Relaxed point defects in Ag2Ga2Te3S (C2)

Each is one defect in a periodic cell, named by the atoms that it adds and removes. Nearby atoms may have rearranged, and its site needn't be the most stable one. Unless it was free, the lattice is the bulk crystal's, which may come from another functional.

As in place of one Te atom (Ag12AsGa12S6Te17, charge -1), relaxed in r2SCAN+rVV10:
48
Lattice="-3.7427 9.3926 -5.4433 3.7427 9.3926 5.4433 5.4723 0 -10.8939" pbc="T T T"
Te 3.017 7.635 -12.317
Te 2.966 13.859 -12.341
Ag 0.913 9.349 -11.845
Te 5.434 10.653 -10.937
Ag 3.609 6.224 -9.976
Ag 3.575 12.518 -9.972
Te 1.479 10.771 -9.489
Ga 6.155 2.726 -8.836
Ga 5.958 9.177 -8.838
Ga 5.962 15.434 -8.779
S 4.134 1.681 -8.172
S 4.091 7.956 -8.175
S 4.089 14.208 -8.159
Ga 2.268 2.889 -7.552
Ga 2.216 9.171 -7.543
Ga 2.204 15.419 -7.547
Te 0.196 7.664 -6.858
Te 6.71 10.756 -6.878
Te 0.233 13.871 -6.821
Ag 4.643 6.217 -6.412
Ag 4.618 12.484 -6.365
Ag -1.82 9.493 -6.217
Te 2.727 16.924 -5.452
Te 2.712 4.401 -5.44
Te 2.67 10.688 -5.448
Ag 0.81 6.277 -4.505
Ag 7.312 9.375 -4.51
Ag 0.634 12.437 -4.391
Te 5.22 7.626 -4.056
As -1.232 10.753 -4.07
Te 5.241 13.901 -4.033
Ga 3.208 9.161 -3.377
Ga 3.22 2.902 -3.335
Ga 3.234 15.43 -3.346
S 1.357 1.667 -2.717
S 1.333 7.987 -2.717
S 1.362 14.212 -2.729
Ga -0.586 9.296 -2.29
Ga -0.497 2.915 -2.078
Ga -0.516 15.415 -2.076
Te 3.983 10.764 -1.439
Ag 1.873 6.241 -0.969
Ag 1.881 12.49 -0.937
Te 0.037 4.357 0.036
Te 0.015 16.93 0.005
Ag 4.548 9.373 0.924
Te 2.478 7.615 1.411
Te 2.486 13.889 1.412

As in place of one Te atom (Ag12AsGa12S6Te17, charge +1), relaxed in r2SCAN+rVV10:
48
Lattice="-3.7427 9.3926 -5.4433 3.7427 9.3926 5.4433 5.4723 0 -10.8939" pbc="T T T"
Te 2.978 13.858 -12.355
Te 2.96 7.61 -12.27
Ag 0.907 9.389 -11.827
As 5.455 4.372 -10.889
Te 5.46 10.69 -10.891
Te 5.454 16.915 -10.892
Ag 3.777 6.124 -10.029
Ag 3.548 12.526 -9.957
Te 1.471 10.779 -9.467
Ga 5.955 2.973 -8.954
Ga 5.981 9.182 -8.801
Ga 5.935 15.416 -8.783
S 4.143 1.675 -8.202
S 4.096 7.923 -8.214
S 4.018 14.224 -8.145
Ga 2.277 2.876 -7.552
Ga 2.224 9.158 -7.542
Ga 2.141 15.451 -7.507
Te 0.252 7.595 -6.831
Te 6.679 10.752 -6.823
Te 0.097 13.882 -6.809
Ag 4.645 6.209 -6.433
Ag -1.832 9.333 -6.391
Ag 4.608 12.508 -6.396
Te 2.722 4.395 -5.442
Te 2.723 10.671 -5.442
Te 2.72 16.962 -5.439
Ag 0.798 6.208 -4.452
Ag 7.273 9.336 -4.497
Ag 0.836 12.507 -4.492
Te 5.183 7.602 -4.056
Te -1.238 10.753 -4.067
Te 5.351 13.878 -4.078
Ga 3.303 15.439 -3.379
Ga 3.168 2.876 -3.331
Ga 3.209 9.159 -3.339
S 1.3 1.678 -2.682
S 1.343 7.919 -2.669
S 1.421 14.219 -2.737
Ga -0.538 9.183 -2.088
Ga -0.498 15.416 -2.107
Ga -0.515 2.971 -1.932
Te 3.975 10.777 -1.415
Ag 1.666 6.119 -0.859
Ag 1.902 12.527 -0.924
Ag 4.527 9.391 0.953
Te 2.479 7.607 1.38
Te 2.463 13.859 1.47

As in place of one Te atom (Ag12AsGa12S6Te17, atomic moments summing to 0.6 μB), relaxed in r2SCAN+rVV10:
48
Lattice="-3.7427 9.3926 -5.4433 3.7427 9.3926 5.4433 5.4723 0 -10.8939" pbc="T T T"
Te 2.99 13.862 -12.359
Te 2.982 7.608 -12.287
Ag 0.923 9.387 -11.854
Ag 3.777 6.123 -10.03
Ag 3.553 12.518 -9.97
Te 1.474 10.769 -9.477
Ga 5.955 2.978 -8.957
Ga 5.991 9.177 -8.804
Ga 5.961 15.422 -8.801
S 4.14 1.7 -8.197
S 4.107 7.933 -8.222
S 4.057 14.22 -8.168
Ga 2.271 2.89 -7.55
Ga 2.242 9.154 -7.554
Ga 2.178 15.432 -7.526
Te 0.265 7.603 -6.845
Te 6.72 10.756 -6.84
Te 0.143 13.889 -6.832
Ag 4.664 6.226 -6.439
Ag -1.813 9.358 -6.411
Ag 4.633 12.502 -6.405
Te 2.733 4.409 -5.451
Te 2.733 10.66 -5.452
Te 2.733 16.95 -5.45
Ag 0.802 6.226 -4.461
Ag 7.285 9.356 -4.49
Ag 0.834 12.504 -4.496
Te 5.203 7.604 -4.055
Te -1.251 10.756 -4.059
Te 5.325 13.886 -4.069
Ga 3.292 15.432 -3.375
Ga 3.199 2.892 -3.35
Ga 3.225 9.155 -3.349
S 1.33 1.701 -2.702
S 1.361 7.933 -2.679
S 1.412 14.22 -2.731
Ga -0.523 9.177 -2.095
Ga -0.493 15.42 -2.099
Ga -0.486 2.978 -1.941
Te 3.995 10.767 -1.424
Ag 1.691 6.125 -0.868
Ag 1.918 12.519 -0.928
As -0.001 4.367 -0.002
Te -0.001 10.685 -0.003
Te 0 16.931 -0.004
Ag 4.545 9.388 0.956
Te 2.486 7.608 1.388
Te 2.477 13.862 1.461
